Relaxed structures: MgCu4P2

Biaxial strain was applied to MgCu4P2 in the (001) plane. Positive strain is tensile. Indices refer to the conventional cell of the ordered crystal (P42/mnm). The atoms and the rest of the lattice relaxed, so that the only stress is the imposed one.

MgCu4P2 (P42/mnm), relaxed in HSE03:
{"group": "P4_2/mnm", "cell": {"a": 7.144, "c": 3.825}, "sites": [["Cu", "8i", 0.0746, 0.325, 0.5], ["Mg", "2a", 0, 0, 0], ["P", "4f", 0.2345, 0.7655, 0.5]]}

MgCu4P2 (P42/mnm), -0.8% biaxial strain in the (001) plane, relaxed in r2SCAN:
{"group": "P4_2/mnm", "cell": {"a": 7.061, "c": 3.775}, "sites": [["Cu", "8i", 0.0772, 0.3285, 0.5], ["Mg", "2a", 0, 0, 0], ["P", "4f", 0.2291, 0.7709, 0.5]]}

MgCu4P2 (P42/mnm), -0.8% biaxial strain in the (001) plane, relaxed in PBEsol:
{"group": "P4_2/mnm", "cell": {"a": 7.032, "c": 3.744}, "sites": [["Cu", "8i", 0.0786, 0.3301, 0.5], ["Mg", "2a", 0, 0, 0], ["P", "4f", 0.2275, 0.7725, 0.5]]}

MgCu4P2 (P42/mnm), -0.8% biaxial strain in the (001) plane, relaxed in HSE06:
{"group": "P4_2/mnm", "cell": {"a": 7.077, "c": 3.856}, "sites": [["Cu", "8i", 0.0761, 0.3267, 0.5], ["Mg", "2a", 0, 0, 0], ["P", "4f", 0.2353, 0.7647, 0.5]]}

MgCu4P2 (P42/mnm), -0.8% biaxial strain in the (001) plane, relaxed in HSE03:
{"group": "P4_2/mnm", "cell": {"a": 7.087, "c": 3.853}, "sites": [["Cu", "8i", 0.076, 0.3266, 0.5], ["Mg", "2a", 0, 0, 0], ["P", "4f", 0.2349, 0.7651, 0.5]]}

MgCu4P2 (P42/mnm), -1.6% biaxial strain in the (001) plane, relaxed in r2SCAN:
{"group": "P4_2/mnm", "cell": {"a": 7.004, "c": 3.803}, "sites": [["Cu", "8i", 0.0784, 0.3298, 0.5], ["Mg", "2a", 0, 0, 0], ["P", "4f", 0.2298, 0.7702, 0.5]]}

MgCu4P2 (P42/mnm), -1.6% biaxial strain in the (001) plane, relaxed in PBEsol:
{"group": "P4_2/mnm", "cell": {"a": 6.975, "c": 3.776}, "sites": [["Cu", "8i", 0.0796, 0.3312, 0.5], ["Mg", "2a", 0, 0, 0], ["P", "4f", 0.2286, 0.7714, 0.5]]}

MgCu4P2 (P42/mnm), -1.6% biaxial strain in the (001) plane, relaxed in HSE06:
{"group": "P4_2/mnm", "cell": {"a": 7.02, "c": 3.882}, "sites": [["Cu", "8i", 0.0777, 0.3285, 0.5], ["Mg", "2a", 0, 0, 0], ["P", "4f", 0.2353, 0.7647, 0.5]]}

MgCu4P2 (P42/mnm), -1.6% biaxial strain in the (001) plane, relaxed in HSE03:
{"group": "P4_2/mnm", "cell": {"a": 7.03, "c": 3.881}, "sites": [["Cu", "8i", 0.0775, 0.3284, 0.5], ["Mg", "2a", 0, 0, 0], ["P", "4f", 0.2351, 0.7649, 0.5]]}

MgCu4P2 (P42/mnm), -2.4% biaxial strain in the (001) plane, relaxed in r2SCAN:
{"group": "P4_2/mnm", "cell": {"a": 6.947, "c": 3.831}, "sites": [["Cu", "8i", 0.0798, 0.3312, 0.5], ["Mg", "2a", 0, 0, 0], ["P", "4f", 0.2301, 0.7699, 0.5]]}

MgCu4P2 (P42/mnm), -2.4% biaxial strain in the (001) plane, relaxed in PBEsol:
{"group": "P4_2/mnm", "cell": {"a": 6.918, "c": 3.806}, "sites": [["Cu", "8i", 0.081, 0.3326, 0.5], ["Mg", "2a", 0, 0, 0], ["P", "4f", 0.2291, 0.7709, 0.5]]}

MgCu4P2 (P42/mnm), -2.4% biaxial strain in the (001) plane, relaxed in HSE06:
{"group": "P4_2/mnm", "cell": {"a": 6.963, "c": 3.908}, "sites": [["Cu", "8i", 0.0798, 0.3306, 0.5], ["Mg", "2a", 0, 0, 0], ["P", "4f", 0.235, 0.765, 0.5]]}

MgCu4P2 (P42/mnm), -2.4% biaxial strain in the (001) plane, relaxed in HSE03:
{"group": "P4_2/mnm", "cell": {"a": 6.973, "c": 3.907}, "sites": [["Cu", "8i", 0.0795, 0.3304, 0.5], ["Mg", "2a", 0, 0, 0], ["P", "4f", 0.2349, 0.7651, 0.5]]}

MgCu4P2 (P42/mnm), -2.4% biaxial strain in the (001) plane, other dimensions held, relaxed in r2SCAN:
{"group": "P4_2/mnm", "cell": {"a": 6.947, "c": 3.743}, "sites": [["Cu", "8i", 0.0806, 0.3315, 0.5], ["Mg", "2a", 0, 0, 0], ["P", "4f", 0.2262, 0.7738, 0.5]]}

MgCu4P2 (P42/mnm), -2.4% biaxial strain in the (001) plane, other dimensions held, relaxed in PBEsol:
{"group": "P4_2/mnm", "cell": {"a": 6.918, "c": 3.711}, "sites": [["Cu", "8i", 0.0815, 0.3327, 0.5], ["Mg", "2a", 0, 0, 0], ["P", "4f", 0.2249, 0.7751, 0.5]]}

MgCu4P2 (P42/mnm), -2.4% biaxial strain in the (001) plane, other dimensions held, relaxed in HSE06:
{"group": "P4_2/mnm", "cell": {"a": 6.963, "c": 3.829}, "sites": [["Cu", "8i", 0.08, 0.3305, 0.5], ["Mg", "2a", 0, 0, 0], ["P", "4f", 0.232, 0.768, 0.5]]}

MgCu4P2 (P42/mnm), -2.4% biaxial strain in the (001) plane, other dimensions held, relaxed in HSE03:
{"group": "P4_2/mnm", "cell": {"a": 6.973, "c": 3.825}, "sites": [["Cu", "8i", 0.0798, 0.3304, 0.5], ["Mg", "2a", 0, 0, 0], ["P", "4f", 0.2317, 0.7683, 0.5]]}
